Relaxed structures: ZrS2

Biaxial strain was applied to ZrS2 in the (0001) plane. Positive strain is tensile. The atoms and the rest of the lattice relaxed, so that the only stress is the imposed one.

ZrS2 (R-3m), relaxed in LDA (SIESTA):
{"group": "R-3m", "cell": {"a": 3.604, "c": 51.018}, "sites": [["S", "6c", 0, 0, 0.1401], ["S", "6c", 0, 0, 0.2501], ["S", "6c", 0, 0, 0.3618], ["Zr", "3a", 0, 0, 0], ["Zr", "6c", 0, 0, 0.445]]}

ZrS2 (R-3m), -1% biaxial strain in the (0001) plane, relaxed in rVV10 (our DFT code):
{"group": "R-3m", "cell": {"a": 3.669, "c": 53.121}, "sites": [["S", "6c", 0, 0, 0.1393], ["S", "6c", 0, 0, 0.2495], ["S", "6c", 0, 0, 0.3611], ["Zr", "3a", 0, 0, 0], ["Zr", "6c", 0, 0, 0.4449]]}

ZrS2 (R-3m), -1% biaxial strain in the (0001) plane, relaxed in HSE06+D3(BJ) (our DFT code):
{"group": "R-3m", "cell": {"a": 3.589, "c": 51.374}, "sites": [["S", "6c", 0, 0, 0.14], ["S", "6c", 0, 0, 0.2502], ["S", "6c", 0, 0, 0.3617], ["Zr", "3a", 0, 0, 0], ["Zr", "6c", 0, 0, 0.4449]]}

ZrS2 (R-3m), -0.5% biaxial strain in the (0001) plane, relaxed in r2SCAN+D3(BJ) (our DFT code):
{"group": "R-3m", "cell": {"a": 3.656, "c": 53.086}, "sites": [["S", "6c", 0, 0, 0.1388], ["S", "6c", 0, 0, 0.2491], ["S", "6c", 0, 0, 0.3606], ["Zr", "3a", 0, 0, 0], ["Zr", "6c", 0, 0, 0.4449]]}

ZrS2 (R-3m), -0.5% biaxial strain in the (0001) plane, relaxed in rVV10 (our DFT code):
{"group": "R-3m", "cell": {"a": 3.687, "c": 52.973}, "sites": [["S", "6c", 0, 0, 0.1392], ["S", "6c", 0, 0, 0.2495], ["S", "6c", 0, 0, 0.361], ["Zr", "3a", 0, 0, 0], ["Zr", "6c", 0, 0, 0.4449]]}

ZrS2 (R-3m), -0.5% biaxial strain in the (0001) plane, relaxed in HSE06+D3(BJ) (our DFT code):
{"group": "R-3m", "cell": {"a": 3.607, "c": 51.265}, "sites": [["S", "6c", 0, 0, 0.1398], ["S", "6c", 0, 0, 0.2501], ["S", "6c", 0, 0, 0.3616], ["Zr", "3a", 0, 0, 0], ["Zr", "6c", 0, 0, 0.4448]]}

ZrS2 (R-3m), +0.5% biaxial strain in the (0001) plane, relaxed in r2SCAN+D3(BJ) (our DFT code):
{"group": "R-3m", "cell": {"a": 3.692, "c": 52.821}, "sites": [["S", "6c", 0, 0, 0.1386], ["S", "6c", 0, 0, 0.2489], ["S", "6c", 0, 0, 0.3604], ["Zr", "3a", 0, 0, 0], ["Zr", "6c", 0, 0, 0.4448]]}

ZrS2 (R-3m), +0.5% biaxial strain in the (0001) plane, relaxed in rVV10 (our DFT code):
{"group": "R-3m", "cell": {"a": 3.724, "c": 52.665}, "sites": [["S", "6c", 0, 0, 0.139], ["S", "6c", 0, 0, 0.2494], ["S", "6c", 0, 0, 0.3608], ["Zr", "3a", 0, 0, 0], ["Zr", "6c", 0, 0, 0.4448]]}

ZrS2 (R-3m), +0.5% biaxial strain in the (0001) plane, relaxed in HSE06+D3(BJ) (our DFT code):
{"group": "R-3m", "cell": {"a": 3.643, "c": 51.014}, "sites": [["S", "6c", 0, 0, 0.1396], ["S", "6c", 0, 0, 0.2499], ["S", "6c", 0, 0, 0.3614], ["Zr", "3a", 0, 0, 0], ["Zr", "6c", 0, 0, 0.4448]]}

ZrS2 (R-3m), +1% biaxial strain in the (0001) plane, relaxed in rVV10 (our DFT code):
{"group": "R-3m", "cell": {"a": 3.743, "c": 52.512}, "sites": [["S", "6c", 0, 0, 0.1389], ["S", "6c", 0, 0, 0.2493], ["S", "6c", 0, 0, 0.3607], ["Zr", "3a", 0, 0, 0], ["Zr", "6c", 0, 0, 0.4448]]}

ZrS2 (R-3m), +1% biaxial strain in the (0001) plane, relaxed in HSE06+D3(BJ) (our DFT code):
{"group": "R-3m", "cell": {"a": 3.662, "c": 50.883}, "sites": [["S", "6c", 0, 0, 0.1395], ["S", "6c", 0, 0, 0.2499], ["S", "6c", 0, 0, 0.3614], ["Zr", "3a", 0, 0, 0], ["Zr", "6c", 0, 0, 0.4448]]}

ZrS2 (R-3m), +1% biaxial strain in the (0001) plane, relaxed in LDA (SIESTA):
{"group": "R-3m", "cell": {"a": 3.64, "c": 50.743}, "sites": [["S", "6c", 0, 0, 0.1399], ["S", "6c", 0, 0, 0.2499], ["S", "6c", 0, 0, 0.3616], ["Zr", "3a", 0, 0, 0], ["Zr", "6c", 0, 0, 0.445]]}

ZrS2 (R-3m), +1% biaxial strain in the (0001) plane, other dimensions held, relaxed in r2SCAN+D3(BJ) (our DFT code):
{"group": "R-3m", "cell": {"a": 3.711, "c": 52.956}, "sites": [["S", "6c", 0, 0, 0.1384], ["S", "6c", 0, 0, 0.2487], ["S", "6c", 0, 0, 0.3602], ["Zr", "3a", 0, 0, 0], ["Zr", "6c", 0, 0, 0.4448]]}

ZrS2 (R-3m), +1% biaxial strain in the (0001) plane, other dimensions held, relaxed in rVV10 (our DFT code):
{"group": "R-3m", "cell": {"a": 3.743, "c": 52.825}, "sites": [["S", "6c", 0, 0, 0.1388], ["S", "6c", 0, 0, 0.2491], ["S", "6c", 0, 0, 0.3606], ["Zr", "3a", 0, 0, 0], ["Zr", "6c", 0, 0, 0.4448]]}

ZrS2 (R-3m), +1% biaxial strain in the (0001) plane, other dimensions held, relaxed in HSE06+D3(BJ) (our DFT code):
{"group": "R-3m", "cell": {"a": 3.662, "c": 51.157}, "sites": [["S", "6c", 0, 0, 0.1394], ["S", "6c", 0, 0, 0.2497], ["S", "6c", 0, 0, 0.3612], ["Zr", "3a", 0, 0, 0], ["Zr", "6c", 0, 0, 0.4448]]}
